Relaxed structures: Fm-3m KCl(110) on R-3m CsICl2(01-12)

5 cells of KCl(110) on 4 of CsICl2(01-12), with [001] along [2-1-10]; the film is strained by −0.1% and −1.3% in the plane and +0.9% along its normal. The learned potential PET-MAD placed the film on the substrate, for up to three pairs of terminations. DFT then relaxed up to 6 Å on each side of the interface, with the rest of the substrate held and the rest of the film rigid, and the same atoms of each slab alone.

The interface (85 Cl, 20 Cs, 20 I and 45 K atoms), relaxed in r2SCAN+rVV10:
170
Lattice="0 6.2363 0 -21.7741 0 0 0 0 53.76" pbc="T T F"
Cl -20.556 3.114 7.12
Cl -15.112 3.114 7.12
Cl -9.669 3.114 7.12
Cl -4.225 3.114 7.12
I -17 3.12 8.786
I -11.557 3.12 8.786
I -6.113 3.12 8.786
I -0.67 3.12 8.786
Cs -19.724 0.005 8.954
Cs -14.28 0.005 8.954
Cs -8.837 0.005 8.954
Cs -3.393 0.005 8.954
Cl -18.92 3.122 10.537
Cl -13.477 3.122 10.537
Cl -8.033 3.122 10.537
Cl -2.59 3.122 10.537
Cl -16.968 0.005 11.249
Cl -11.524 0.005 11.249
Cl -6.081 0.005 11.249
Cl -0.637 0.005 11.249
I -18.882 0 12.95
I -13.438 0 12.95
I -7.995 0 12.95
I -2.551 0 12.95
Cs -21.604 3.118 12.95
Cs -16.16 3.118 12.95
Cs -10.717 3.118 12.95
Cs -5.273 3.118 12.95
Cl -20.796 0 14.638
Cl -15.352 0 14.638
Cl -9.909 0 14.638
Cl -4.465 0 14.638
Cl -18.839 3.118 15.312
Cl -13.396 3.118 15.312
Cl -7.952 3.118 15.312
Cl -2.509 3.118 15.312
Cs -18.032 0 17
Cs -12.588 0 17
Cs -7.144 0 17
Cs -1.701 0 17
I -20.753 3.118 17
I -15.31 3.118 17
I -9.866 3.118 17
I -4.423 3.118 17
Cl -17.224 3.118 18.688
Cl -11.78 3.118 18.688
Cl -6.337 3.118 18.688
Cl -0.893 3.118 18.688
Cl -20.711 0 19.363
Cl -15.267 0 19.363
Cl -9.824 0 19.363
Cl -4.38 0 19.363
I -17.181 0 21.051
I -11.738 0 21.051
I -6.294 0 21.051
I -0.85 0 21.051
Cs -19.903 3.118 21.051
Cs -14.459 3.118 21.051
Cs -9.016 3.118 21.051
Cs -3.572 3.118 21.051
Cl -8.218 0.001 22.745
Cl -19.078 0.001 22.773
Cl -13.65 0.001 22.756
Cl -2.741 0.001 22.781
Cl -16.992 3.12 23.299
Cl -11.747 3.12 23.384
Cl -6.399 3.122 23.452
Cl -0.625 3.117 23.571
I -18.817 3.118 25.015
I -13.629 3.119 25.052
I -8.328 3.121 25.093
I -2.667 3.121 25.075
Cs -16.279 0 25.334
Cs -5.646 0.008 25.322
Cs -11.077 0.002 25.431
Cs -21.693 6.235 25.362
Cl -4.822 3.127 26.451
Cl -10.395 3.12 26.657
Cl -20.633 3.116 26.793
Cl -15.518 3.119 26.798
Cl -13.142 0.004 28.479
Cl -17.725 0.003 28.58
Cl -8.789 0.001 28.717
K -17.865 3.121 28.764
K -13.142 3.123 28.76
Cl -4.588 0.014 28.941
Cl -0.372 6.236 28.864
K -8.703 3.118 29.053
K -0.438 3.118 29.192
K -4.532 3.133 29.327
K -15.435 0.005 30.747
K -19.805 0.004 30.935
K -11.08 0.004 30.87
Cl -15.468 3.123 30.9
Cl -11.065 3.123 31.035
K -6.777 0.007 31.084
K -2.423 0.008 31.142
Cl -19.847 3.122 31.101
Cl -6.746 3.125 31.302
Cl -2.41 3.126 31.374
Cl -17.605 0.006 33.211
Cl -13.292 0.006 33.188
K -17.59 3.124 33.244
K -13.312 3.124 33.228
Cl -8.97 0.008 33.284
Cl -4.595 0.007 33.341
Cl -0.186 0.008 33.297
K -8.988 3.126 33.356
K -0.161 3.127 33.392
K -4.595 3.125 33.453
K -19.818 0.008 35.527
K -15.463 0.008 35.527
K -11.108 0.008 35.527
K -6.753 0.008 35.527
K -2.398 0.008 35.527
Cl -19.818 3.126 35.527
Cl -15.463 3.126 35.527
Cl -11.108 3.126 35.527
Cl -6.753 3.126 35.527
Cl -2.398 3.126 35.527
Cl -17.64 0.008 37.752
Cl -13.286 0.008 37.752
Cl -8.931 0.008 37.752
Cl -4.576 0.008 37.752
Cl -0.221 0.008 37.752
K -17.64 3.126 37.752
K -13.286 3.126 37.752
K -8.931 3.126 37.752
K -4.576 3.126 37.752
K -0.221 3.126 37.752
K -19.818 0.008 39.978
K -15.463 0.008 39.978
K -11.108 0.008 39.978
K -6.753 0.008 39.978
K -2.398 0.008 39.978
Cl -19.818 3.126 39.978
Cl -15.463 3.126 39.978
Cl -11.108 3.126 39.978
Cl -6.753 3.126 39.978
Cl -2.398 3.126 39.978
Cl -17.64 0.008 42.204
Cl -13.286 0.008 42.204
Cl -8.931 0.008 42.204
Cl -4.576 0.008 42.204
Cl -0.221 0.008 42.204
K -17.64 3.126 42.204
K -13.286 3.126 42.204
K -8.931 3.126 42.204
K -4.576 3.126 42.204
K -0.221 3.126 42.204
K -19.813 0.01 44.461
K -15.458 0.01 44.461
K -11.104 0.01 44.461
K -6.749 0.01 44.461
K -2.394 0.01 44.461
Cl -19.819 3.128 44.452
Cl -15.465 3.128 44.452
Cl -11.11 3.128 44.452
Cl -6.755 3.128 44.452
Cl -2.4 3.128 44.452
Cl -17.633 0.005 46.613
Cl -13.278 0.005 46.613
Cl -8.923 0.005 46.613
Cl -4.568 0.005 46.613
Cl -0.213 0.005 46.613
K -17.645 3.124 46.56
K -13.29 3.124 46.56
K -8.935 3.124 46.56
K -4.58 3.124 46.56
K -0.225 3.124 46.56

The strained slab of Fm-3m KCl(110) alone (45 Cl and 45 K atoms), relaxed in r2SCAN+rVV10:
90
Lattice="0 6.2363 0 -21.7741 0 0 0 0 32" pbc="T T F"
Cl -17.629 0.017 7.141
Cl -13.272 0.011 7.14
Cl -4.562 0.016 7.143
Cl -8.919 6.227 7.139
Cl -0.21 6.235 7.142
K -17.638 3.137 7.209
K -13.279 3.129 7.211
K -8.927 3.109 7.208
K -4.569 3.136 7.213
K -0.216 3.118 7.21
K -19.808 0.011 9.29
K -15.451 0.013 9.287
K -11.096 0.007 9.291
K -6.744 0.007 9.289
K -2.387 0.008 9.291
Cl -19.813 3.13 9.328
Cl -15.458 3.132 9.325
Cl -11.103 3.124 9.328
Cl -6.749 3.126 9.326
Cl -2.392 3.127 9.329
Cl -17.631 0.011 11.551
Cl -13.277 0.008 11.553
Cl -8.921 0.011 11.554
Cl -4.566 0.007 11.553
Cl -0.211 0.012 11.554
K -17.632 3.13 11.569
K -13.279 3.125 11.57
K -8.923 3.127 11.572
K -4.569 3.127 11.569
K -0.213 3.129 11.572
K -19.81 0.011 13.775
K -15.456 0.011 13.775
K -11.101 0.011 13.775
K -6.746 0.011 13.775
K -2.391 0.011 13.775
Cl -19.81 3.129 13.775
Cl -15.456 3.129 13.775
Cl -11.101 3.129 13.775
Cl -6.746 3.129 13.775
Cl -2.391 3.129 13.775
Cl -17.633 0.011 16.001
Cl -13.278 0.011 16.001
Cl -8.923 0.011 16.001
Cl -4.568 0.011 16.001
Cl -0.214 0.011 16.001
K -17.633 3.129 16.001
K -13.278 3.129 16.001
K -8.923 3.129 16.001
K -4.568 3.129 16.001
K -0.214 3.129 16.001
K -19.81 0.011 18.226
K -15.456 0.011 18.226
K -11.101 0.011 18.226
K -6.746 0.011 18.226
K -2.391 0.011 18.226
Cl -19.81 3.129 18.226
Cl -15.456 3.129 18.226
Cl -11.101 3.129 18.226
Cl -6.746 3.129 18.226
Cl -2.391 3.129 18.226
Cl -17.633 0.011 20.452
Cl -13.278 0.011 20.452
Cl -8.923 0.011 20.452
Cl -4.568 0.011 20.452
Cl -0.214 0.011 20.452
K -17.633 3.129 20.452
K -13.278 3.129 20.452
K -8.923 3.129 20.452
K -4.568 3.129 20.452
K -0.214 3.129 20.452
K -19.806 0.013 22.71
K -15.451 0.013 22.71
K -11.096 0.013 22.71
K -6.741 0.013 22.71
K -2.386 0.013 22.71
Cl -19.812 3.131 22.7
Cl -15.457 3.131 22.7
Cl -11.102 3.131 22.7
Cl -6.747 3.131 22.7
Cl -2.393 3.131 22.7
K -17.637 3.127 24.808
K -13.282 3.127 24.808
K -8.928 3.127 24.808
K -4.573 3.127 24.808
K -0.218 3.127 24.808
Cl -17.625 0.008 24.861
Cl -13.27 0.008 24.861
Cl -8.915 0.008 24.861
Cl -4.561 0.008 24.861
Cl -0.206 0.008 24.861
